Relaxed surfaces of CuNiO3 (R-3)

Miller indices refer to the conventional cell with roughly a = 4.9 Å, c = 13.3 Å. A slab's termination, or an adsorbate's site, needn't be the most stable one. Unless it was free, the lattice is the bulk crystal's, which may come from another functional.

A (01-12) slab (6 Cu, 6 Ni and 18 O atoms, net moment 5.9 μB), relaxed in r2SCAN:
30
Lattice="4.8633 0 0 0 5.2673 0 0 0 23.5534" pbc="T T F"
O 3.088 1.124 7.139
O 4.016 3.822 7.226
Cu 4.748 1.958 7.427
Ni 2.432 4.713 7.579
O 0.893 0.418 8.107
O 1.408 3.2 8.078
Ni 4.828 4.189 8.844
Cu 2.398 1.697 8.909
O 3.23 5.088 9.316
O 4.141 2.549 9.439
O 0.706 4.239 10.608
O 1.61 1.682 10.721
Cu 2.434 5.05 11.046
Ni 4.859 2.564 11.132
O 3.903 1.052 11.745
O 3.392 3.524 11.809
Ni 2.436 2.012 12.421
Cu 4.861 4.793 12.508
O 0.821 2.894 12.832
O 1.726 0.337 12.945
O 3.154 2.027 14.115
O 4.065 4.755 14.238
Cu 0.034 2.879 14.645
Ni 2.467 0.387 14.71
O 1.539 4.158 15.447
O 1.024 1.376 15.475
Ni 0 5.13 15.974
Cu 2.547 2.618 16.126
O 3.279 0.754 16.328
O 4.207 3.452 16.415

A (0001) slab (6 Cu, 6 Ni and 18 O atoms, net moment 6 μB), relaxed in r2SCAN:
30
Lattice="4.8633 0 0 -2.4317 4.2118 0 0 0 26.9404" pbc="T T F"
Cu 0 0 7.694
O 1.818 0.021 7.941
O 3.937 1.564 7.941
O 1.541 2.627 7.941
Ni 0 2.808 8.936
Ni 2.432 1.404 9.042
O 0.81 1.534 10.054
O -1.508 2.743 10.054
O 0.698 4.146 10.054
Cu 0 0 10.961
Cu 0 2.808 11.536
O 1.483 0.058 12.41
O 4.072 1.256 12.41
O 1.74 2.899 12.41
Ni 2.432 1.404 13.341
Ni 0 0 13.6
O 3.223 0.148 14.531
O 0.949 1.346 14.531
O 3.123 2.717 14.531
Cu 0 2.808 15.404
Cu 2.432 1.404 15.98
O -0.698 1.469 16.886
O 1.508 2.873 16.886
O -0.81 4.082 16.886
Ni 0 0 17.899
Ni 0 2.808 18.005
O 0.614 1.383 18.999
O -1.541 2.988 18.999
O 0.927 4.052 18.999
Cu 2.432 1.404 19.246

A (11-20) slab (10 Cu, 10 Ni and 30 O atoms, net moment 6 μB), relaxed in r2SCAN:
50
Lattice="5.2673 0 0 0.7769 7.1269 0 0 0 25.7612" pbc="T T F"
O 5.374 1.57 7.166
O 3.597 4.246 7.307
O 2.413 6.384 7.346
Cu 4.022 2.513 7.949
Ni 1.557 1.024 8.016
Cu 1.872 4.604 7.99
Ni 4.046 5.904 8.035
O 3.322 0.604 8.541
O 1.961 2.78 8.68
O 5.632 5.306 8.88
O 0.787 0.712 9.718
O 3.238 5.314 9.674
O 4.723 2.903 9.778
Cu 4.165 1 10.378
Ni 1.163 2.418 10.415
Ni 4.754 4.669 10.461
Cu 1.715 6.053 10.513
O 1.188 4.169 11.11
O 5.106 6.356 11.23
O 2.692 1.786 11.34
O 0.256 1.749 11.942
O 3.929 4.307 12.116
O 2.547 6.477 12.234
Ni 1.775 1.128 12.866
Cu 4.027 2.527 12.875
Cu 2.017 4.6 12.886
Ni 4.269 5.999 12.895
O 3.497 0.65 13.527
O 2.115 2.82 13.646
O 5.788 5.378 13.819
O 3.352 5.341 14.421
O 0.938 0.771 14.531
O 4.856 2.958 14.651
Cu 4.329 1.074 15.249
Ni 1.29 2.458 15.3
Ni 4.881 4.709 15.346
Cu 1.88 6.127 15.383
O 1.321 4.224 15.984
O 5.257 6.415 16.043
O 2.806 1.813 16.087
O 0.412 1.821 16.881
O 4.083 4.347 17.081
O 2.722 6.523 17.22
Ni 1.998 1.223 17.727
Ni 4.487 6.103 17.745
Cu 4.172 2.523 17.772
Cu 2.022 4.613 17.813
O 3.632 0.743 18.415
O 2.448 2.881 18.455
O 0.67 5.557 18.595

A (11-26) slab (14 Cu, 14 Ni and 42 O atoms, net moment 10.2 μB), relaxed in r2SCAN with the first 25 atoms held:
70
Lattice="7.1691 0 0 -3.2992 7.7506 0 0 0 25.537" pbc="T T F"
Ni 3.134 4.386 10.671
O 1.415 3.587 10.801
Cu -0.352 4.428 10.788
O 0.13 6.32 10.904
O 2.35 0.905 10.975
O 2.662 5.806 11.824
O 4.882 0.39 11.896
Cu 5.364 2.283 12.011
O 3.597 3.123 11.998
Ni 1.878 2.325 12.129
Ni -0.166 7.559 12.313
O -1.884 6.761 12.444
Cu 3.518 7.601 12.431
O 0.13 1.743 12.546
O -0.949 4.078 12.618
O 2.662 1.228 13.467
O 1.583 3.563 13.539
O 0.298 6.296 13.641
Cu 2.065 5.456 13.654
Ni -1.421 5.498 13.771
Ni -0.166 2.981 13.956
O 5.285 2.183 14.086
Cu 3.518 3.023 14.074
O 4 4.916 14.189
O 2.921 7.251 14.261
O -0.205 7.566 6.438
Cu 4.389 0.926 7.145
Ni 1.443 0.457 7.194
O 4.941 4.962 7.329
O 6.785 0.012 7.506
Ni -0.589 5.981 7.501
O 5.609 2.296 7.606
Cu 3.555 5.959 7.994
O 1.044 1.917 8.413
Cu 1.503 3.745 8.68
Ni 5.227 3.738 8.742
O -0.219 4.505 8.668
O -1.142 7.309 8.72
Ni 6.431 1.235 8.902
O 4.724 0.454 9.117
O 3.421 3.195 9.094
Cu 2.941 1.333 9.159
O 2.279 5.53 9.272
O 5.945 2.629 10.121
O 4.899 4.981 10.178
O 3.591 7.726 10.282
Cu -1.8 6.88 10.426
Ni 1.865 6.931 10.474
O -0.604 4.442 15.108
O 0.267 1.71 15.207
O -1.695 6.703 15.222
Cu 2.068 0.872 15.31
Ni 5.764 0.882 15.457
Ni 3.721 6.136 15.624
O 2.881 2.657 15.801
O 1.991 5.361 15.805
Cu 0.241 6.162 15.761
O 4.024 0.262 15.935
O 3.28 7.568 16.736
Cu -1.239 3.964 16.85
O 4.208 4.866 16.916
O 5.459 2.036 16.973
Ni 2.44 4.049 17.093
Ni 3.63 1.585 17.249
O 1.974 0.783 17.283
Cu 0.261 1.57 17.337
O 0.564 3.449 17.482
O 3.156 2.903 18.295
O 1.022 6.102 18.49
O 2.05 5.458 18.598
